Relaxed structures from a DFT study of CHF2 adsorbed on Ir(211)

They can include metastable forms and reference structures, such as a clean host or a free molecule. Learned potentials proposed many of the starting structures, and made any amorphous part.

A slab (CF2HIr72), relaxed in rev-vdW-DF2 with the first 36 atoms held:
76
Lattice="10.5678 0 0 -2.1136 10.3543 0 0 0 25" pbc="T T F"
Ir 9.511 0.863 6
Ir 7.397 2.589 6
Ir 5.284 4.314 6
Ir 3.17 6.04 6
Ir 1.057 7.766 6
Ir -1.057 9.492 6
Ir 3.523 0 6.788
Ir 1.409 1.726 6.788
Ir -0.705 3.451 6.788
Ir 7.75 5.177 6.788
Ir 5.636 6.903 6.788
Ir 3.523 8.629 6.788
Ir 5.988 0.863 7.575
Ir 3.875 2.589 7.575
Ir 1.761 4.314 7.575
Ir -0.352 6.04 7.575
Ir 8.102 7.766 7.575
Ir 5.988 9.492 7.575
Ir 0 0 8.363
Ir 8.454 1.726 8.363
Ir 6.341 3.451 8.363
Ir 4.227 5.177 8.363
Ir 2.114 6.903 8.363
Ir 0 8.629 8.363
Ir 2.466 0.863 9.151
Ir 0.352 2.589 9.151
Ir 8.806 4.314 9.151
Ir 6.693 6.04 9.151
Ir 4.579 7.766 9.151
Ir 2.466 9.492 9.151
Ir 7.045 0 9.938
Ir 4.932 1.726 9.938
Ir 2.818 3.451 9.938
Ir 0.705 5.177 9.938
Ir -1.409 6.903 9.938
Ir 7.045 8.629 9.938
Ir 9.495 0.846 10.72
Ir 7.378 2.57 10.717
Ir 5.269 4.295 10.719
Ir 3.156 6.022 10.719
Ir 1.04 7.747 10.718
Ir -1.069 9.473 10.72
Ir 1.386 1.698 11.454
Ir 9.841 3.428 11.456
Ir 7.727 5.154 11.457
Ir 5.617 6.878 11.455
Ir 3.501 8.602 11.456
Ir 1.391 10.331 11.454
Ir 6.011 0.853 12.288
Ir 3.882 2.595 12.256
Ir 1.768 4.32 12.254
Ir -0.355 6.054 12.261
Ir 8.109 7.779 12.254
Ir 5.995 9.497 12.255
Ir 8.462 1.735 13.135
Ir 6.342 3.456 13.147
Ir 4.226 5.179 13.149
Ir 2.111 6.904 13.15
Ir 8.446 10.345 13.148
Ir 0.002 8.633 13.152
Ir 2.446 0.854 13.775
Ir 0.344 2.579 13.775
Ir 8.795 4.301 13.777
Ir 6.681 6.03 13.778
Ir 4.561 7.745 13.774
Ir 2.447 9.478 13.773
Ir 4.853 1.659 14.5
Ir 2.758 3.381 14.503
Ir 0.642 5.105 14.497
Ir 9.105 6.829 14.501
Ir 4.863 10.317 14.514
Ir 6.97 8.556 14.559
C 6.938 9.229 16.487
F 5.759 10.066 16.72
H 7.779 9.889 16.759
F 6.83 8.239 17.413

A slab (CF2HIr72), relaxed in rev-vdW-DF2 with the first 36 atoms held:
76
Lattice="10.5678 0 0 -2.1136 10.3543 0 0 0 25" pbc="T T F"
Ir 9.511 0.863 6
Ir 7.397 2.589 6
Ir 5.284 4.314 6
Ir 3.17 6.04 6
Ir 1.057 7.766 6
Ir -1.057 9.492 6
Ir 3.523 0 6.788
Ir 1.409 1.726 6.788
Ir -0.705 3.451 6.788
Ir 7.75 5.177 6.788
Ir 5.636 6.903 6.788
Ir 3.523 8.629 6.788
Ir 5.988 0.863 7.575
Ir 3.875 2.589 7.575
Ir 1.761 4.314 7.575
Ir -0.352 6.04 7.575
Ir 8.102 7.766 7.575
Ir 5.988 9.492 7.575
Ir 0 0 8.363
Ir 8.454 1.726 8.363
Ir 6.341 3.451 8.363
Ir 4.227 5.177 8.363
Ir 2.114 6.903 8.363
Ir 0 8.629 8.363
Ir 2.466 0.863 9.151
Ir 0.352 2.589 9.151
Ir 8.806 4.314 9.151
Ir 6.693 6.04 9.151
Ir 4.579 7.766 9.151
Ir 2.466 9.492 9.151
Ir 7.045 0 9.938
Ir 4.932 1.726 9.938
Ir 2.818 3.451 9.938
Ir 0.705 5.177 9.938
Ir -1.409 6.903 9.938
Ir 7.045 8.629 9.938
Ir 9.495 0.846 10.72
Ir 7.378 2.57 10.717
Ir 5.269 4.295 10.719
Ir 3.156 6.022 10.719
Ir 1.04 7.747 10.717
Ir -1.069 9.473 10.72
Ir 1.386 1.698 11.454
Ir 9.841 3.429 11.456
Ir 7.727 5.154 11.457
Ir 5.617 6.878 11.455
Ir 3.5 8.602 11.456
Ir 1.391 10.331 11.453
Ir 6.012 0.852 12.289
Ir 3.881 2.595 12.256
Ir 1.768 4.32 12.253
Ir -0.355 6.053 12.26
Ir 8.108 7.78 12.256
Ir 5.996 9.496 12.256
Ir 8.463 1.733 13.135
Ir 6.341 3.456 13.147
Ir 4.226 5.179 13.149
Ir 2.111 6.904 13.149
Ir 8.446 10.346 13.145
Ir 0.002 8.633 13.151
Ir 2.447 0.854 13.774
Ir 0.344 2.579 13.775
Ir 8.795 4.3 13.776
Ir 6.682 6.03 13.779
Ir 4.559 7.746 13.773
Ir 2.445 9.479 13.772
Ir 4.853 1.66 14.499
Ir 2.757 3.381 14.503
Ir 0.642 5.105 14.497
Ir 9.107 6.827 14.502
Ir 4.862 10.318 14.514
Ir 6.966 8.553 14.562
C 6.889 9.153 16.512
F 5.748 10.039 16.737
F 7.961 9.884 16.925
H 6.723 8.329 17.226

A slab (CF2HIr72), relaxed in rev-vdW-DF2 with the first 36 atoms held:
76
Lattice="10.5678 0 0 -2.1136 10.3543 0 0 0 25" pbc="T T F"
Ir 9.511 0.863 6
Ir 7.397 2.589 6
Ir 5.284 4.314 6
Ir 3.17 6.04 6
Ir 1.057 7.766 6
Ir -1.057 9.492 6
Ir 3.523 0 6.788
Ir 1.409 1.726 6.788
Ir -0.705 3.451 6.788
Ir 7.75 5.177 6.788
Ir 5.636 6.903 6.788
Ir 3.523 8.629 6.788
Ir 5.988 0.863 7.575
Ir 3.875 2.589 7.575
Ir 1.761 4.314 7.575
Ir -0.352 6.04 7.575
Ir 8.102 7.766 7.575
Ir 5.988 9.492 7.575
Ir 0 0 8.363
Ir 8.454 1.726 8.363
Ir 6.341 3.451 8.363
Ir 4.227 5.177 8.363
Ir 2.114 6.903 8.363
Ir 0 8.629 8.363
Ir 2.466 0.863 9.151
Ir 0.352 2.589 9.151
Ir 8.806 4.314 9.151
Ir 6.693 6.04 9.151
Ir 4.579 7.766 9.151
Ir 2.466 9.492 9.151
Ir 7.045 0 9.938
Ir 4.932 1.726 9.938
Ir 2.818 3.451 9.938
Ir 0.705 5.177 9.938
Ir -1.409 6.903 9.938
Ir 7.045 8.629 9.938
Ir 9.498 0.843 10.72
Ir 7.381 2.573 10.72
Ir 5.269 4.294 10.718
Ir 3.156 6.022 10.719
Ir 1.041 7.747 10.719
Ir -1.071 9.469 10.717
Ir 1.391 1.7 11.456
Ir 9.841 3.423 11.454
Ir 7.73 5.155 11.453
Ir 5.615 6.876 11.456
Ir 3.502 8.605 11.455
Ir 1.391 10.328 11.457
Ir 6 0.872 12.254
Ir 3.889 2.588 12.261
Ir 1.766 4.322 12.254
Ir -0.347 6.048 12.256
Ir 8.088 7.786 12.288
Ir 5.992 9.499 12.256
Ir 0.008 0.009 13.134
Ir 8.447 1.715 13.148
Ir 4.229 5.175 13.15
Ir 2.116 6.902 13.148
Ir 0.004 8.63 13.147
Ir 6.344 3.454 13.152
Ir 2.455 0.849 13.777
Ir 0.345 2.579 13.775
Ir 8.802 4.293 13.775
Ir 6.684 6.018 13.772
Ir 4.563 7.744 13.774
Ir 2.458 9.478 13.778
Ir 4.87 1.658 14.501
Ir 2.76 3.376 14.497
Ir 0.648 5.104 14.503
Ir 9.11 6.812 14.5
Ir 7.023 8.554 14.514
Ir 4.876 10.265 14.56
C 7.649 0.003 16.491
F 6.606 9.381 16.716
H 8.114 0.961 16.775
F 4.59 10.028 17.412

A slab (CF2HIr72), relaxed in rev-vdW-DF2 with the first 36 atoms held:
76
Lattice="10.5678 0 0 -2.1136 10.3543 0 0 0 25" pbc="T T F"
Ir 9.511 0.863 6
Ir 7.397 2.589 6
Ir 5.284 4.314 6
Ir 3.17 6.04 6
Ir 1.057 7.766 6
Ir -1.057 9.492 6
Ir 3.523 0 6.788
Ir 1.409 1.726 6.788
Ir -0.705 3.451 6.788
Ir 7.75 5.177 6.788
Ir 5.636 6.903 6.788
Ir 3.523 8.629 6.788
Ir 5.988 0.863 7.575
Ir 3.875 2.589 7.575
Ir 1.761 4.314 7.575
Ir -0.352 6.04 7.575
Ir 8.102 7.766 7.575
Ir 5.988 9.492 7.575
Ir 0 0 8.363
Ir 8.454 1.726 8.363
Ir 6.341 3.451 8.363
Ir 4.227 5.177 8.363
Ir 2.114 6.903 8.363
Ir 0 8.629 8.363
Ir 2.466 0.863 9.151
Ir 0.352 2.589 9.151
Ir 8.806 4.314 9.151
Ir 6.693 6.04 9.151
Ir 4.579 7.766 9.151
Ir 2.466 9.492 9.151
Ir 7.045 0 9.938
Ir 4.932 1.726 9.938
Ir 2.818 3.451 9.938
Ir 0.705 5.177 9.938
Ir -1.409 6.903 9.938
Ir 7.045 8.629 9.938
Ir 9.494 0.845 10.72
Ir 7.381 2.571 10.715
Ir 5.269 4.296 10.72
Ir 3.156 6.022 10.72
Ir 1.042 7.746 10.716
Ir -1.071 9.471 10.72
Ir 1.385 1.696 11.453
Ir 9.842 3.427 11.455
Ir 7.728 5.151 11.456
Ir 5.616 6.878 11.457
Ir 3.502 8.602 11.455
Ir 1.389 10.328 11.455
Ir 5.998 0.865 12.26
Ir 3.875 2.597 12.254
Ir 1.769 4.317 12.254
Ir -0.352 6.05 12.26
Ir 8.108 7.777 12.258
Ir 5.999 9.5 12.258
Ir 8.456 1.731 13.141
Ir 6.34 3.45 13.145
Ir 4.228 5.178 13.149
Ir 2.113 6.902 13.145
Ir 0.004 8.631 13.142
Ir 8.447 10.345 13.144
Ir 2.45 0.852 13.775
Ir 0.344 2.571 13.775
Ir 8.793 4.297 13.774
Ir 6.684 6.027 13.781
Ir 4.568 7.753 13.781
Ir 2.452 9.475 13.774
Ir 4.866 1.652 14.496
Ir 2.757 3.377 14.503
Ir 0.645 5.098 14.496
Ir 9.119 6.815 14.501
Ir 4.853 10.298 14.501
Ir 6.98 8.549 14.553
C 7.452 9.143 16.469
F 9.177 0.082 16.758
F -1.768 9.08 16.752
H 6.927 8.47 17.174
